Relaxed structures from a DFT study of H on O's site in a stack of amorphous HfO2 between Pt(111) electrodes

They can include metastable forms and reference structures, such as a clean host or a free molecule. Learned potentials proposed many of the starting structures, and made any amorphous part.

A periodic cell (HHf46O91Pt75), relaxed in r2SCAN:
213
Lattice="10.0476 0 0 0.3865 10.0402 0 -0.5314 -0.224 28.2501" pbc="T T T"
Pt 8.997 7.368 0.029
Pt 7.028 9.376 0.022
Pt 4.559 1.232 0.117
Pt 5.37 3.834 0.095
Pt 3.547 5.887 0.124
Pt 6.243 6.461 0.075
Pt 9.721 4.227 2.14
Pt 8.913 1.56 2.215
Pt 7.002 3.59 2.245
Pt 5.821 8.219 2.24
Pt 6.214 0.915 2.279
Pt 1.525 2.161 2.289
Pt 2.324 4.848 2.309
Pt 7.77 6.222 2.268
Pt 0.427 6.864 2.327
Pt 3.099 7.553 2.349
Pt 8.508 8.92 2.289
Pt 3.444 0.136 2.351
Pt 4.219 2.852 2.375
Pt 5.03 5.545 2.39
Pt 1.159 9.524 2.351
Pt 7.75 0.438 4.543
Pt 0.365 1.128 4.544
Pt 5.812 2.454 4.529
Pt 8.521 3.133 4.471
Pt 1.133 3.845 4.519
Pt 6.587 5.125 4.533
Pt 7.355 7.793 4.548
Pt 5.431 9.794 4.503
Pt 3.065 1.771 4.572
Pt 3.829 4.491 4.581
Pt 9.268 5.792 4.564
Pt 4.631 7.164 4.597
Pt 10.013 8.456 4.628
Pt 1.891 6.495 4.657
Pt 2.643 9.116 4.667
Pt 4.65 1.304 6.749
Pt 1.93 0.688 6.833
Pt 7.344 2.03 6.768
Pt 10.016 2.716 6.786
Pt 2.691 3.395 6.762
Pt 5.41 4.046 6.762
Pt 8.076 4.717 6.807
Pt 6.194 6.726 6.793
Pt 7 9.383 6.817
Pt 9.289 0.031 6.864
Pt 0.704 5.375 6.915
Pt 3.442 6.1 6.875
Pt 8.896 7.407 6.911
Pt 4.252 8.708 6.858
Pt 1.517 8.061 7.051
Pt 1.539 2.307 9.021
Pt 4.261 2.884 8.979
Pt 3.551 0.271 9.145
Pt 6.211 0.909 9.079
Pt 6.878 3.562 9.144
Pt 9.544 4.256 9.146
Pt 2.35 4.986 9.055
Pt 5.075 5.633 9.083
Pt 5.869 8.298 9.144
Pt 8.847 1.581 9.167
Pt 7.723 6.331 9.175
Pt 1.177 9.712 9.245
Pt 0.39 6.978 9.312
Pt 3.156 7.633 9.435
Pt 8.523 8.959 9.379
H 3.693 8.968 10.299
O 2.475 4.663 11.012
O 9.056 4.125 11.166
O 0.839 0.137 11.28
Hf 3.741 2.967 11.566
O 4.966 4.613 11.748
O 0.094 6.588 11.736
Hf 8.907 0.802 11.801
Hf 6.943 3.97 11.895
Hf 4.677 6.591 11.883
Hf 1.307 8.207 11.887
O 3.567 0.867 12.018
Hf 0.693 4.651 11.991
Hf 7.782 7.968 11.991
O 7.051 -0.013 12.148
O 5.701 8.328 12.123
O 6.982 6.047 12.327
O 2.777 6.908 12.545
O 7.977 2.394 12.607
O 5.453 2.462 12.692
O 2.135 3.067 12.768
O 9.569 8.945 12.769
Hf 5.229 0.243 13.122
O 0.061 1.562 13.315
Hf 2.034 1.098 13.436
O 2.046 9.081 13.586
O -0.057 4.393 13.856
O 4.805 6.432 13.95
O 6.95 4.132 14.075
O 7.799 7.755 14.078
O 3.932 1.524 14.464
Hf 8.767 2.711 14.49
Hf 3.067 7.512 14.549
Hf 6.773 6.123 14.62
O 4.516 9.07 14.562
O 6.409 0.85 14.75
O 0.685 7.18 14.778
Hf 5.51 2.757 14.949
Hf 9.436 8.763 15.034
O 8.919 0.794 15.387
O 1.871 0.973 15.44
Hf 0.572 5.336 15.598
O 2.599 5.69 15.621
O 8.449 5.644 15.887
O -0.09 3.24 16.145
Hf 3.683 0.126 16.231
O 7.4 2.79 16.182
O 4.817 4.108 16.272
O 5.839 6.588 16.373
O 8.011 8.725 16.549
O 3.306 8.03 16.58
O 0.588 9.088 16.645
O 5.039 1.608 16.709
Hf 7.115 0.735 16.839
Hf 0.499 1.302 16.888
Hf 3.984 5.809 17.157
Hf 8.437 4.376 17.531
O 0.404 5.343 17.614
O 2.153 0.23 17.737
O 5.751 9.386 17.709
Hf 6.801 7.651 17.83
O 8.848 1.044 17.956
Hf 1.752 8.334 18.06
O 1.407 2.548 18.308
Hf 4.917 2.961 18.263
O 6.555 4.149 18.309
O 3.297 4.234 18.29
O 2.532 6.53 18.644
O 6.661 1.567 18.792
O 7.964 6.136 18.853
O 5.175 6.585 18.909
O 4.17 1.273 19.186
O 9.317 3.615 19.154
Hf 1.379 4.477 19.297
Hf 2.257 1.244 19.629
O 0.333 8.088 19.57
O 7.387 8.52 19.622
O 2.819 8.925 19.737
Hf 8.624 1.822 19.896
Hf 5.744 0.135 20.011
O 0.301 0.656 20.071
Hf 6.394 4.978 20.159
O 4.863 3.679 20.264
Hf 3.682 7.106 20.365
Hf 8.8 7.295 20.537
O 2.137 2.968 20.782
O 0.046 5.501 20.904
O 2.559 5.437 20.973
O 7.413 0.738 21.106
O 7.372 3.401 21.083
O 5.063 8.643 21.225
Hf 1.285 9.093 21.262
O 5.01 5.929 21.485
O 5.028 1.205 21.631
O 7.576 5.929 21.559
O 2.381 0.534 21.675
O 9.514 2.476 21.713
Hf 3.762 3.985 21.984
O 2.61 7.728 22.085
O 0.032 7.768 22.146
Hf 8.912 4.33 22.3
O 7.785 8.394 22.311
Hf 6.173 7.294 22.497
Hf 6.689 1.932 22.659
Hf 1.139 1.952 22.676
Hf 1.325 6.14 22.696
Hf 3.946 0.011 22.926
O 0.194 0.092 22.868
O 0.917 4.106 22.989
O 5.488 3.661 23.122
O 2.997 2.598 23.311
O 3.004 5.259 23.683
O 9.38 5.812 23.667
Hf 9.177 8.926 23.791
O 7.875 0.737 23.909
O 7.906 3.321 23.874
O 5.177 8.425 23.859
O 5.29 1.051 24.046
O 6.261 6.133 24.117
O 2.622 0.118 24.474
O 0.861 7.643 24.644
O 0.671 2.361 24.711
Hf 2.289 3.805 24.898
Hf 6.154 4.331 25
O 8.057 7.807 25.187
Hf 8.885 1.814 25.334
O -0.372 -0.051 25.526
O 4.265 3.339 25.608
Hf 9.368 6.227 25.594
Hf 5.833 7.664 25.612
Hf 1.939 9.037 25.667
O 0.975 5.019 25.937
Hf 5.047 1.396 25.957
O 6.821 2.297 26.034
O 7.958 4.812 26.024
O 3.763 8.14 26.187
O 6.213 9.558 26.29
O 5.43 5.82 26.366
Pt -0.412 2.33 28.009
Pt 7.88 4.507 28.099
Pt 0.487 4.996 28.072
Pt 1.436 0.335 28.169
Pt 6.98 1.881 28.201
Pt 2.198 2.953 28.181
Pt 1.039 7.718 28.201
Pt 3.721 8.327 28.236
Pt 9.229 9.761 28.242

A periodic cell (HHf46O91Pt75), relaxed in r2SCAN:
213
Lattice="10.0476 0 0 0.3865 10.0402 0 -0.5314 -0.224 28.2501" pbc="T T T"
Pt 4.618 1.282 0.114
Pt 5.394 3.89 0.107
Pt 3.549 5.922 0.137
Pt 6.256 6.512 0.067
Pt 8.918 1.57 2.079
Pt 7.026 3.599 2.232
Pt 9.731 4.243 2.163
Pt 5.846 8.259 2.216
Pt 8.542 8.98 2.161
Pt 3.452 0.179 2.327
Pt 6.235 0.938 2.256
Pt 1.541 2.199 2.259
Pt 2.346 4.884 2.331
Pt 7.796 6.253 2.258
Pt 0.442 6.897 2.306
Pt 1.162 9.577 2.254
Pt 4.246 2.891 2.368
Pt 5.059 5.583 2.395
Pt 3.108 7.592 2.357
Pt 8.543 3.149 4.446
Pt 7.777 0.473 4.478
Pt 0.378 1.161 4.483
Pt 3.079 1.819 4.548
Pt 5.83 2.489 4.519
Pt 1.155 3.876 4.524
Pt 6.627 5.166 4.529
Pt 7.387 7.846 4.5
Pt 5.443 9.834 4.482
Pt 3.858 4.541 4.586
Pt 9.295 5.822 4.555
Pt 4.653 7.205 4.586
Pt 10.035 8.501 4.554
Pt 2.654 9.169 4.636
Pt 1.911 6.538 4.661
Pt 4.674 1.374 6.727
Pt 7.372 2.089 6.748
Pt 9.305 0.077 6.816
Pt 1.941 0.739 6.807
Pt -0.013 2.756 6.767
Pt 2.713 3.443 6.758
Pt 5.435 4.111 6.755
Pt 8.101 4.774 6.809
Pt 6.218 6.779 6.779
Pt 4.283 8.767 6.825
Pt 7.023 9.441 6.779
Pt 0.725 5.419 6.914
Pt 3.464 6.153 6.902
Pt 8.917 7.461 6.862
Pt 1.546 8.12 7.01
Pt 1.557 2.349 9.011
Pt 4.288 2.958 8.982
Pt 3.578 0.346 9.072
Pt 6.236 0.971 9.066
Pt 6.896 3.626 9.139
Pt 9.562 4.317 9.144
Pt 2.356 5.017 9.066
Pt 5.102 5.705 9.102
Pt 5.882 8.38 9.101
Pt 8.866 1.621 9.153
Pt 7.748 6.406 9.178
Pt 1.202 9.765 9.224
Pt 0.401 7.044 9.257
Pt 3.17 7.737 9.367
Pt 8.539 9.011 9.366
H 3.552 8.471 10.695
O 2.482 4.669 11.019
O 9.072 4.127 11.165
O 0.841 0.118 11.282
Hf 3.743 2.943 11.561
Hf 8.912 0.782 11.792
O 4.954 4.573 11.841
Hf 6.941 3.943 11.886
O 0.04 6.588 11.852
Hf 4.672 6.554 11.879
Hf 1.296 8.172 11.877
O 3.571 0.829 11.998
Hf 0.694 4.667 12.001
Hf 7.814 7.921 11.989
O 7.064 -0.051 12.143
O 5.718 8.285 12.111
O 6.982 6.011 12.342
O 7.996 2.382 12.595
O 2.762 6.859 12.553
O 5.469 2.401 12.671
O 2.123 3.029 12.743
O 9.578 8.941 12.785
Hf 5.24 0.213 13.099
O 0.055 1.52 13.337
Hf 2.032 1.066 13.416
O 2.057 9.047 13.572
O -0.047 4.355 13.87
O 4.81 6.423 13.957
O 6.95 4.094 14.083
O 7.809 7.719 14.08
O 3.924 1.506 14.451
Hf 8.768 2.685 14.489
Hf 3.072 7.491 14.545
Hf 6.77 6.09 14.615
O 4.522 9.054 14.565
O 6.42 0.834 14.743
O 0.682 7.159 14.8
Hf 5.509 2.721 14.939
Hf 9.433 8.735 15.028
O 8.917 0.772 15.415
O 1.87 0.93 15.438
Hf 0.572 5.313 15.601
O 2.601 5.668 15.622
O 8.447 5.616 15.896
Hf 3.665 0.106 16.22
O 7.406 2.764 16.2
O -0.093 3.212 16.159
O 4.818 4.077 16.274
O 5.84 6.566 16.38
O 8.002 8.705 16.548
O 3.302 8.018 16.581
O 5.039 1.571 16.704
O 0.579 9.052 16.654
Hf 7.126 0.718 16.844
Hf 0.489 1.27 16.883
Hf 3.983 5.788 17.15
Hf 8.439 4.354 17.537
O 0.405 5.319 17.621
O 2.13 0.2 17.756
Hf 6.811 7.625 17.833
O 5.764 9.365 17.763
O 8.869 0.985 18.001
Hf 1.741 8.312 18.072
O 1.395 2.504 18.322
Hf 4.915 2.945 18.251
O 6.552 4.141 18.306
O 3.279 4.208 18.274
O 2.54 6.517 18.646
O 6.663 1.562 18.787
O 7.97 6.12 18.864
O 5.175 6.564 18.918
O 4.155 1.264 19.178
O 9.323 3.596 19.173
Hf 1.379 4.442 19.29
Hf 2.252 1.212 19.643
O 0.339 8.095 19.607
O 7.386 8.488 19.64
O 2.806 8.912 19.768
Hf 8.612 1.809 19.908
Hf 5.738 0.106 19.979
Hf 6.379 4.981 20.149
O 0.299 0.674 20.222
O 4.846 3.679 20.247
Hf 3.682 7.084 20.367
Hf 8.801 7.294 20.564
O 2.099 2.939 20.787
O 0.035 5.497 20.925
O 2.55 5.406 20.96
O 7.407 0.696 21.088
O 7.354 3.402 21.067
O 5.067 8.641 21.233
Hf 1.309 9.07 21.325
O 5 5.918 21.49
O 5.034 1.212 21.595
O 7.565 5.92 21.564
O 2.4 0.508 21.724
O 9.406 2.427 21.8
Hf 3.758 3.95 21.988
O 2.614 7.68 22.102
O 0.03 7.772 22.187
Hf 8.879 4.334 22.324
O 7.786 8.376 22.359
Hf 6.165 7.268 22.52
Hf 6.732 1.928 22.627
Hf 1.089 1.93 22.666
Hf 1.313 6.096 22.662
Hf 4.005 0.031 22.903
O 0.868 4.071 22.989
O 0.377 -0.006 23.102
O 5.462 3.627 23.122
O 2.952 2.566 23.291
O 2.966 5.219 23.657
O 9.383 5.821 23.678
O 7.967 0.751 23.878
O 7.863 3.332 23.887
O 5.13 8.398 23.852
Hf 9.155 8.896 23.859
O 5.406 1.016 23.97
O 6.222 6.093 24.125
O 0.607 2.316 24.717
O 2.985 0.301 24.786
O 0.793 7.723 24.766
Hf 2.216 3.782 24.889
Hf 6.092 4.266 25.03
O 7.998 7.781 25.193
Hf 8.766 1.877 25.375
O 4.164 3.306 25.581
Hf 9.348 6.21 25.622
Hf 5.785 7.624 25.61
Hf 1.977 9.128 25.694
O 9.504 -0.04 25.763
Hf 4.735 1.281 25.805
O 0.955 5.021 25.92
O 6.655 2.253 25.983
O 7.942 4.75 26.027
O 3.669 8.067 26.168
O 6.099 9.548 26.242
O 5.397 5.779 26.375
Pt -0.392 2.397 28.012
Pt 9.29 9.805 27.958
Pt 1.493 0.388 28.121
Pt 6.953 1.878 28.091
Pt 7.847 4.498 28.108
Pt 0.471 5.042 28.106
Pt 2.221 3.008 28.192
Pt 8.488 7.148 28.247
Pt 1.069 7.753 28.189
Pt 3.733 8.351 28.228
Pt 6.524 9.182 28.201

A periodic cell (Hf46O92Pt75), relaxed in r2SCAN:
213
Lattice="10.0476 0 0 0.3865 10.0402 0 -0.5314 -0.224 28.2501" pbc="T T T"
Pt 9.006 7.349 0.034
Pt 7.037 9.345 0.045
Pt 9.761 9.963 0.002
Pt 4.563 1.2 0.143
Pt 5.377 3.807 0.105
Pt 3.562 5.867 0.13
Pt 6.247 6.44 0.076
Pt 9.716 4.186 2.17
Pt 6.219 0.876 2.305
Pt 8.918 1.521 2.251
Pt 1.526 2.128 2.317
Pt 6.999 3.546 2.268
Pt 2.324 4.816 2.321
Pt 7.773 6.185 2.264
Pt 0.43 6.828 2.322
Pt 3.105 7.525 2.35
Pt 5.824 8.188 2.257
Pt 8.515 8.886 2.303
Pt 1.165 9.492 2.35
Pt 3.445 0.107 2.376
Pt 4.222 2.824 2.391
Pt 5.034 5.513 2.393
Pt 8.521 3.08 4.505
Pt 1.134 3.805 4.545
Pt 6.602 5.088 4.525
Pt 5.431 9.754 4.54
Pt 7.736 0.377 4.583
Pt 0.368 1.088 4.57
Pt 3.074 1.744 4.593
Pt 5.813 2.402 4.555
Pt 3.837 4.455 4.586
Pt 9.278 5.759 4.569
Pt 1.895 6.462 4.644
Pt 4.639 7.137 4.605
Pt 7.362 7.757 4.551
Pt 10.028 8.431 4.615
Pt 2.663 9.09 4.684
Pt 4.661 1.271 6.781
Pt 7.352 1.98 6.798
Pt -0.019 2.684 6.829
Pt 2.706 3.363 6.787
Pt 5.439 3.993 6.752
Pt 8.115 4.674 6.811
Pt 3.452 6.059 6.838
Pt 6.22 6.676 6.774
Pt 9.286 0.004 6.877
Pt 1.938 0.672 6.852
Pt 0.736 5.347 6.928
Pt 8.915 7.384 6.888
Pt 4.259 8.664 6.913
Pt 6.977 9.324 6.886
Pt 1.53 8.056 7.016
Pt 4.297 2.868 9.008
Pt 5.065 5.593 9.003
Pt 3.557 0.225 9.146
Pt 6.223 0.904 9.131
Pt 1.582 2.286 9.059
Pt 6.938 3.561 9.141
Pt 2.351 4.96 9.08
Pt 7.756 6.28 9.133
Pt 8.866 1.555 9.185
Pt 9.618 4.235 9.199
Pt 5.862 8.259 9.171
Pt 0.403 6.979 9.273
Pt 1.222 9.691 9.266
Pt 3.099 7.627 9.403
Pt 8.551 8.935 9.383
O 2.721 4.88 11.08
O 9.279 4.154 11.247
O 0.791 0.168 11.296
O 5.874 7.759 11.276
Hf 3.828 2.995 11.57
Hf 4.185 6.411 11.72
Hf 8.823 0.733 11.806
O 5.123 4.648 11.775
O 9.929 6.736 11.824
Hf 7.096 4.001 11.853
Hf 1.266 8.244 11.899
O 3.545 0.965 11.979
O 4.877 8.551 12
Hf 0.862 4.844 12.109
Hf 8.031 7.75 12.101
O 7.347 9.807 12.174
O 7.96 2.33 12.546
O 7.329 5.913 12.486
O 5.476 2.446 12.702
O 2.128 3.135 12.667
O 2.355 6.654 12.748
O 9.614 8.998 12.906
Hf 5.2 0.284 13.139
O 0.038 1.585 13.291
Hf 1.999 1.161 13.384
O 2.219 9.087 13.477
O 4.752 6.55 13.725
O 0.057 4.459 13.913
O 7.077 4.039 14.028
O 7.697 7.77 14.13
O 3.88 1.596 14.44
Hf 8.802 2.746 14.453
Hf 6.642 6.031 14.592
Hf 3.149 7.579 14.555
O 4.562 9.147 14.604
O 6.348 0.84 14.81
Hf 5.52 2.828 14.882
O 0.569 7.276 14.973
Hf 9.335 8.818 15.125
O 8.884 0.862 15.398
O 1.792 1.027 15.404
O 4.96 4.537 15.667
Hf 0.551 5.418 15.693
O 2.57 5.804 15.707
O 8.338 5.673 15.889
Hf 3.646 0.268 16.198
O 7.342 2.837 16.176
O -0.162 3.282 16.158
O 5.763 6.843 16.266
O 3.246 8.185 16.55
O 7.979 8.823 16.61
O 4.921 1.849 16.708
O 0.529 9.229 16.756
Hf 7.026 0.806 16.856
Hf 0.431 1.347 16.917
Hf 4.103 5.811 17.114
Hf 8.285 4.337 17.424
O 0.283 5.259 17.708
O 5.769 9.559 17.673
O 2.145 0.411 17.75
Hf 6.73 7.725 17.816
O 8.755 1.194 17.956
Hf 1.788 8.402 18.047
O 3.347 4.175 18.138
O 6.242 4.376 18.111
O 1.068 2.683 18.533
Hf 4.874 2.889 18.468
O 2.497 6.502 18.625
O 7.867 6.219 18.834
O 5.054 6.853 18.752
O 6.596 1.65 18.87
O 4.108 1.22 19.306
O 8.535 3.764 19.306
Hf 1.495 4.631 19.332
O 0.365 8.025 19.552
O 7.418 8.596 19.599
Hf 2.162 1.334 19.676
O 2.832 8.934 19.719
Hf 8.625 1.824 19.94
O 0.274 0.555 19.979
Hf 5.752 0.133 20.061
Hf 6.678 4.759 20.135
Hf 3.755 7.138 20.336
O 5 3.636 20.356
Hf 8.796 7.301 20.463
O 2.336 3.059 20.761
O 0.171 5.431 20.865
O 2.686 5.485 21.011
O 7.444 0.732 21.148
O 5.096 8.622 21.225
Hf 1.288 9.076 21.239
O 5.185 5.916 21.323
O 7.372 3.282 21.366
O 7.727 5.855 21.542
O -0.294 2.537 21.555
O 2.354 0.564 21.661
O 5.045 1.148 21.704
Hf 3.84 3.989 22.034
O 0.062 7.724 22.114
O 2.66 7.774 22.101
Hf 8.993 4.277 22.349
O 7.812 8.345 22.274
Hf 6.237 7.2 22.477
Hf 1.386 6.149 22.699
O 0.132 0.107 22.808
Hf 1.186 1.929 22.778
Hf 6.676 1.854 22.773
Hf 3.922 -0.093 22.905
O 0.989 4.093 23.052
O 5.527 3.603 23.249
O 3.038 2.599 23.346
O 3.076 5.263 23.703
O 9.431 5.789 23.674
O 5.197 8.335 23.828
Hf 9.205 8.881 23.768
O 8.079 3.202 23.912
O 7.841 0.642 23.988
O 5.204 0.95 24.109
O 6.34 6.077 24.112
O 2.519 0.052 24.369
O 0.904 7.597 24.613
O 0.725 2.328 24.781
Hf 2.331 3.813 24.931
Hf 6.17 4.316 25.09
O 8.087 7.78 25.18
Hf 8.913 1.767 25.365
O -0.323 -0.104 25.501
Hf 9.396 6.202 25.601
Hf 5.881 7.654 25.589
O 4.279 3.322 25.686
Hf 1.952 8.988 25.662
Hf 5.083 1.367 26.005
O 6.84 2.296 26.024
O 7.983 4.803 26.046
O 1.002 5.006 25.961
O 3.811 8.171 26.185
O 6.259 9.53 26.311
O 5.426 5.831 26.355
Pt -0.408 2.304 28.029
Pt 7.895 4.486 28.124
Pt 0.505 4.983 28.095
Pt 1.441 0.31 28.179
Pt 6.994 1.857 28.236
Pt 2.198 2.925 28.211
Pt 1.049 7.696 28.196
Pt 3.732 8.308 28.239
